Relaxed point defects in Ti3O3N2 (C2/m)

Each is one defect in a periodic cell, named by the atoms that it adds and removes. Nearby atoms may have rearranged, and its site needn't be the most stable one. Unless it was free, the lattice is the bulk crystal's, which may come from another functional.

Al in place of one Ti atom (AlN20O30Ti29, charge +1), loosely relaxed in r2SCAN:
80
Lattice="-9.9657 0 0.0417 -4.6921 1.9201 -9.2354 -4.9828 -9.6006 0.0208" pbc="T T T"
Ti -13.331 -5.737 -8.757
O -12.85 -7.67 -8.68
Ti -18.407 -7.639 -8.663
O -12.834 -3.825 -8.682
Ti -8.391 -3.849 -8.701
Ti -13.349 -1.895 -8.75
O -7.854 -1.922 -8.655
O -12.842 0.02 -8.651
Ti -8.378 0.006 -8.747
O -17.824 -5.726 -8.625
N -10.174 -7.755 -7.93
N -15.036 -5.698 -7.82
N -10.114 -3.792 -7.818
N -15.091 -1.923 -7.808
N -10.111 0.044 -7.84
N -17.193 -7.613 -6.977
N -12.383 -5.745 -6.969
N -12.398 -1.927 -6.973
N -7.429 0.024 -6.971
N -7.511 -3.853 -6.861
Ti -11.854 -7.66 -6.833
Ti -16.692 -5.682 -6.821
Ti -11.886 -3.841 -6.808
Ti -6.877 -1.875 -6.838
Ti -11.86 -0.042 -6.82
O -8.233 -6.809 -6.271
O -3.715 -0.035 -5.965
O -13.716 -7.623 -5.875
Ti -13.981 -5.699 -5.85
O -13.702 -3.823 -5.852
Ti -9.119 -3.523 -5.875
Ti -14.041 -1.929 -5.895
O -8.782 -1.805 -5.869
Ti -9.072 0.169 -5.888
Al -9.249 -8.058 -5.565
O -5.934 -1.893 -5.253
O -10.918 -7.69 -5.212
O -15.849 -5.692 -5.196
O -10.927 -3.866 -5.216
O -10.91 -0.009 -5.223
O -8.725 -3.92 -4.003
O -3.758 -1.905 -3.976
O -8.726 0.065 -3.95
O -8.779 -7.748 -3.883
O -13.696 -5.746 -3.908
O -15.902 -7.66 -3.274
O -10.911 -5.764 -3.252
Ti -5.592 -5.756 -3.284
O -5.934 -3.817 -3.297
O -10.889 -1.93 -3.28
Ti -5.604 -1.888 -3.28
Ti -10.578 -0.046 -3.268
O -5.941 0.014 -3.284
Ti -10.618 -7.662 -3.172
Ti -10.591 -3.88 -3.245
Ti -7.69 -7.678 -2.413
Ti -7.722 -3.828 -2.424
Ti -2.767 -1.914 -2.417
Ti -7.773 0.01 -2.357
Ti -12.755 -5.746 -2.316
N -2.266 -0.006 -2.279
N -12.26 -7.666 -2.158
N -7.24 -5.748 -2.227
N -12.231 -3.84 -2.201
N -7.267 -1.908 -2.227
N -4.587 -1.911 -1.362
N -9.586 -7.666 -1.319
N -4.578 -5.75 -1.341
N -9.566 -3.838 -1.348
N -9.554 0.003 -1.335
O -6.822 -7.67 -0.524
O -11.817 -5.744 -0.457
Ti -6.32 -5.734 -0.464
O -6.835 -3.821 -0.516
Ti -6.329 -1.889 -0.468
O -1.869 -1.927 -0.54
O -6.825 0.015 -0.495
Ti -1.359 -0.013 -0.489
Ti -11.303 -7.684 -0.423
Ti -11.302 -3.84 -0.436

Al in place of one Ti atom (AlN20O30Ti29, charge +3), loosely relaxed in r2SCAN:
80
Lattice="-9.9657 0 0.0417 -4.6921 1.9201 -9.2354 -4.9828 -9.6006 0.0208" pbc="T T T"
Ti -18.273 -7.681 -9.07
Ti -8.369 -3.832 -8.771
Ti -13.358 -1.938 -8.77
Ti -8.34 0.019 -8.754
O -12.852 -7.682 -8.651
Ti -13.33 -5.781 -8.694
O -7.819 -1.932 -8.668
O -17.763 -5.839 -8.563
O -12.796 -3.834 -8.641
O -12.783 0.066 -8.615
N -10.202 -7.684 -7.985
N -10.068 -0.003 -7.858
N -15.054 -5.759 -7.798
N -10.058 -3.88 -7.807
N -15.04 -1.878 -7.804
N -9.164 -7.691 -7.351
N -7.404 0.003 -6.959
N -12.393 -5.761 -6.909
N -7.346 -3.823 -6.929
N -12.329 -1.942 -6.924
Ti -11.843 -3.887 -6.785
Ti -6.874 -1.876 -6.805
Ti -11.896 -0.188 -6.811
Ti -16.871 -5.578 -6.75
Ti -12.062 -7.682 -6.605
Ti -9.083 -0.073 -5.95
O -8.528 -5.918 -5.881
Ti -14.049 -5.666 -5.864
Ti -9.043 -3.86 -5.862
O -13.727 -3.79 -5.887
O -8.745 -1.971 -5.93
Ti -14.027 -1.886 -5.861
O -13.52 0.138 -5.863
O -13.729 -7.683 -5.812
Al -9.068 -7.692 -5.507
O -10.888 0.084 -5.264
O -10.833 -7.669 -5.213
O -15.863 -5.829 -5.19
O -10.868 -3.91 -5.21
O -5.887 -1.877 -5.246
O -3.711 -1.902 -3.997
O -8.699 -0.057 -4.03
O -13.687 -5.711 -3.915
O -8.697 -3.874 -3.949
O -8.71 -7.649 -3.822
Ti -5.563 -5.805 -3.292
O -5.9 -3.848 -3.315
Ti -5.551 -1.974 -3.267
O -10.888 -1.93 -3.313
Ti -10.547 0.007 -3.316
O -5.881 0.007 -3.321
O -15.853 -7.678 -3.227
Ti -10.574 -7.62 -3.174
O -10.886 -5.75 -3.236
Ti -10.545 -3.819 -3.236
Ti -7.607 -0.01 -2.57
Ti -12.697 -5.762 -2.356
Ti -7.68 -3.834 -2.399
Ti -2.727 -1.941 -2.44
Ti -7.699 -7.645 -2.328
N -2.275 -0.003 -2.319
N -12.224 -7.682 -2.188
N -7.193 -5.753 -2.19
N -12.192 -3.838 -2.179
N -7.205 -1.926 -2.238
N -9.584 -0.011 -1.48
N -4.541 -1.945 -1.375
N -9.543 -7.661 -1.287
N -4.536 -5.773 -1.314
N -9.528 -3.83 -1.315
Ti -1.404 -0.016 -0.637
O -6.788 -7.698 -0.48
O -11.788 -5.769 -0.453
O -6.8 -3.828 -0.493
Ti -6.256 -1.942 -0.454
O -1.814 -1.909 -0.529
O -6.799 -0.006 -0.544
Ti -11.248 -7.665 -0.379
Ti -6.296 -5.75 -0.436
Ti -11.296 -3.849 -0.418

Al in place of one Ti atom (AlN20O30Ti29, atomic moments summing to 0.7 μB), loosely relaxed in r2SCAN:
80
Lattice="-9.9657 0 0.0417 -4.6921 1.9201 -9.2354 -4.9828 -9.6006 0.0208" pbc="T T T"
Al -18.22 -7.68 -8.757
Ti -8.354 -3.874 -8.757
Ti -8.355 0.006 -8.759
O -12.818 -7.681 -8.664
O -17.855 -5.797 -8.66
Ti -13.341 -5.766 -8.736
O -12.823 -3.841 -8.67
Ti -13.337 -1.884 -8.738
O -7.841 -1.922 -8.695
O -12.869 0.037 -8.682
N -10.072 -7.675 -7.802
N -15.066 -5.755 -7.816
N -10.093 -3.83 -7.833
N -15.074 -1.923 -7.812
N -10.082 0.001 -7.846
N -17.38 -7.679 -6.953
N -7.43 -3.845 -6.98
N -12.413 -1.912 -6.958
N -7.409 0.009 -6.965
N -12.393 -5.768 -6.935
Ti -16.913 -5.783 -6.756
Ti -11.914 -3.837 -6.785
Ti -6.929 -1.926 -6.806
Ti -11.93 0.019 -6.781
Ti -11.957 -7.679 -6.73
O -13.757 -7.68 -5.87
Ti -9.013 -7.677 -5.888
O -8.762 -5.771 -5.912
Ti -14.067 -5.748 -5.907
O -13.734 -3.835 -5.884
Ti -9.077 -3.82 -5.933
Ti -14.059 -1.929 -5.911
O -8.749 -1.924 -5.909
Ti -9.079 0.001 -5.936
O -3.775 0.012 -5.93
O -10.909 -7.691 -5.208
O -15.91 -5.765 -5.203
O -10.925 -3.843 -5.223
O -5.941 -1.929 -5.243
O -10.919 0.001 -5.234
O -8.717 -3.838 -3.959
O -3.73 -1.91 -3.976
O -8.706 0.002 -3.97
O -8.708 -7.666 -3.933
O -13.702 -5.752 -3.936
O -15.879 -7.68 -3.252
Ti -10.568 -7.701 -3.251
O -10.895 -5.76 -3.267
Ti -5.583 -5.766 -3.267
Ti -10.567 -3.855 -3.257
O -5.912 -3.838 -3.291
O -10.895 -1.918 -3.28
Ti -5.582 -1.922 -3.274
Ti -10.54 -0.011 -3.267
O -5.898 0 -3.286
Ti -7.712 -7.671 -2.385
Ti -12.705 -5.763 -2.382
Ti -7.724 -3.832 -2.403
Ti -2.737 -1.922 -2.425
Ti -7.741 0.002 -2.397
N -12.213 -7.686 -2.201
N -7.232 -5.758 -2.213
N -12.214 -3.841 -2.198
N -7.229 -1.915 -2.225
N -2.233 0 -2.245
N -4.571 -5.76 -1.364
N -4.564 -1.915 -1.355
N -9.538 -0.004 -1.355
N -9.546 -7.694 -1.321
N -9.552 -3.845 -1.342
O -6.776 -7.688 -0.487
O -11.799 -5.77 -0.48
O -6.817 -3.827 -0.5
O -1.792 -1.91 -0.516
O -6.871 0.001 -0.469
Ti -1.292 -0.004 -0.523
Ti -11.299 -7.686 -0.414
Ti -6.303 -5.755 -0.437
Ti -11.286 -3.845 -0.42
Ti -6.315 -1.915 -0.437

Al in place of one Ti atom (AlN20O30Ti29, charge +2, atomic moments summing to 0.8 μB), loosely relaxed in r2SCAN:
80
Lattice="-9.9657 0 0.0417 -4.6921 1.9201 -9.2354 -4.9828 -9.6006 0.0208" pbc="T T T"
Ti -18.286 -7.684 -9.04
Ti -8.376 -3.841 -8.779
Ti -13.362 -1.929 -8.771
Ti -8.337 0.011 -8.762
O -12.862 -7.681 -8.658
Ti -13.329 -5.776 -8.71
O -7.83 -1.936 -8.671
O -17.76 -5.819 -8.567
O -12.805 -3.828 -8.647
O -12.78 0.049 -8.615
N -10.189 -7.69 -8.025
N -10.069 -0.005 -7.851
N -15.054 -5.755 -7.8
N -10.064 -3.873 -7.813
N -15.048 -1.881 -7.81
N -9.139 -7.687 -7.347
N -7.406 0 -6.974
N -12.391 -5.759 -6.924
N -7.346 -3.814 -6.931
N -12.33 -1.948 -6.923
Ti -11.845 -3.891 -6.79
Ti -6.872 -1.871 -6.808
Ti -11.905 -0.194 -6.801
Ti -12.023 -7.683 -6.653
Ti -16.887 -5.569 -6.744
Ti -14.045 -5.68 -5.877
O -13.727 -3.799 -5.89
Ti -9.04 -3.85 -5.857
O -8.743 -1.962 -5.922
Ti -9.083 -0.052 -5.948
O -13.709 -7.682 -5.841
O -8.524 -5.884 -5.849
Ti -14.024 -1.885 -5.848
O -13.521 0.104 -5.829
Al -9.072 -7.689 -5.524
O -10.889 0.081 -5.258
O -10.835 -7.676 -5.223
O -15.859 -5.834 -5.196
O -10.87 -3.914 -5.214
O -5.887 -1.869 -5.246
O -3.712 -1.92 -3.988
O -8.69 -0.038 -4.03
O -13.683 -5.719 -3.921
O -8.697 -3.856 -3.943
O -8.706 -7.648 -3.834
Ti -5.565 -5.799 -3.293
O -5.899 -3.839 -3.318
Ti -5.554 -1.955 -3.256
O -10.872 -1.938 -3.307
Ti -10.56 0 -3.288
O -5.883 0.005 -3.308
O -15.84 -7.673 -3.225
Ti -10.569 -7.636 -3.172
O -10.88 -5.761 -3.238
Ti -10.55 -3.821 -3.233
Ti -7.641 -0.006 -2.55
Ti -12.69 -5.764 -2.367
Ti -7.674 -3.833 -2.401
Ti -2.724 -1.925 -2.426
Ti -7.686 -7.675 -2.336
N -2.27 -0.006 -2.32
N -12.223 -7.686 -2.189
N -7.194 -5.75 -2.205
N -12.194 -3.844 -2.192
N -7.21 -1.921 -2.231
N -9.57 -0.016 -1.482
N -4.553 -1.942 -1.376
N -9.549 -7.668 -1.293
N -4.541 -5.774 -1.321
N -9.533 -3.831 -1.314
O -6.811 -7.677 -0.491
O -11.788 -5.767 -0.459
O -6.8 -3.83 -0.495
O -1.838 -1.927 -0.539
O -6.794 -0.004 -0.52
Ti -1.361 -0.018 -0.55
Ti -11.252 -7.668 -0.374
Ti -6.307 -5.756 -0.443
Ti -11.304 -3.848 -0.42
Ti -6.268 -1.937 -0.443

Al in place of one Ti atom (AlN20O30Ti29, charge -1), loosely relaxed in r2SCAN:
80
Lattice="-9.9657 0 0.0417 -4.6921 1.9201 -9.2354 -4.9828 -9.6006 0.0208" pbc="T T T"
O -12.829 -7.683 -8.67
Ti -13.332 -5.764 -8.734
O -12.831 -3.836 -8.668
Ti -8.356 -3.848 -8.743
Ti -13.339 -1.915 -8.721
O -7.85 -1.929 -8.69
O -12.822 0.006 -8.665
Ti -8.354 0.003 -8.747
Ti -18.343 -7.681 -8.631
O -17.806 -5.771 -8.648
N -10.118 -7.679 -7.909
N -15.065 -5.767 -7.823
N -10.089 -3.85 -7.843
N -15.072 -1.906 -7.824
N -10.087 0.009 -7.839
N -12.399 -5.759 -6.96
N -7.431 -3.861 -6.967
N -7.416 -0.006 -6.978
N -17.404 -7.683 -6.884
N -12.415 -1.901 -6.942
Ti -11.901 -7.683 -6.76
Ti -16.897 -5.801 -6.758
Ti -11.947 -3.829 -6.759
Ti -6.969 -1.939 -6.778
Ti -11.903 0.034 -6.779
O -13.677 -7.683 -5.862
O -8.781 -5.789 -5.916
Ti -14.047 -5.733 -5.904
Ti -9.081 -3.936 -5.926
O -13.728 -3.846 -5.888
O -8.743 -1.923 -5.903
Ti -14.064 -1.812 -5.904
Ti -9.061 -0.017 -5.911
O -3.805 0.029 -5.936
Al -9.04 -7.68 -5.815
O -10.799 -7.684 -5.269
O -15.895 -5.764 -5.201
O -10.927 -3.845 -5.22
O -5.944 -1.934 -5.242
O -10.908 -0.007 -5.222
O -8.685 -7.673 -3.98
O -8.72 -3.846 -3.952
O -3.741 -1.912 -3.978
O -8.705 0.001 -3.959
O -13.697 -5.749 -3.932
O -15.863 -7.676 -3.253
Ti -10.564 -7.703 -3.285
O -10.892 -5.764 -3.28
Ti -5.586 -5.768 -3.274
O -5.91 -3.837 -3.292
O -10.891 -1.927 -3.275
Ti -5.592 -1.921 -3.274
O -5.903 -0.002 -3.304
Ti -10.572 -3.851 -3.248
Ti -10.566 -0.008 -3.243
Ti -7.73 -7.682 -2.42
Ti -12.706 -5.758 -2.376
Ti -7.727 -3.841 -2.397
Ti -2.742 -1.912 -2.425
Ti -7.758 0.001 -2.371
N -2.258 -0.001 -2.27
N -12.204 -7.685 -2.215
N -7.23 -5.758 -2.224
N -12.218 -3.845 -2.202
N -7.237 -1.92 -2.22
N -9.547 -7.688 -1.352
N -4.564 -5.768 -1.36
N -4.568 -1.922 -1.361
N -9.546 -0.005 -1.37
N -9.55 -3.843 -1.339
O -6.811 -7.678 -0.512
O -11.79 -5.764 -0.483
O -6.809 -3.839 -0.501
O -1.833 -1.922 -0.534
O -6.809 0.001 -0.503
Ti -1.299 0 -0.457
Ti -11.277 -7.692 -0.435
Ti -6.293 -5.766 -0.438
Ti -11.278 -3.841 -0.414
Ti -6.298 -1.915 -0.449
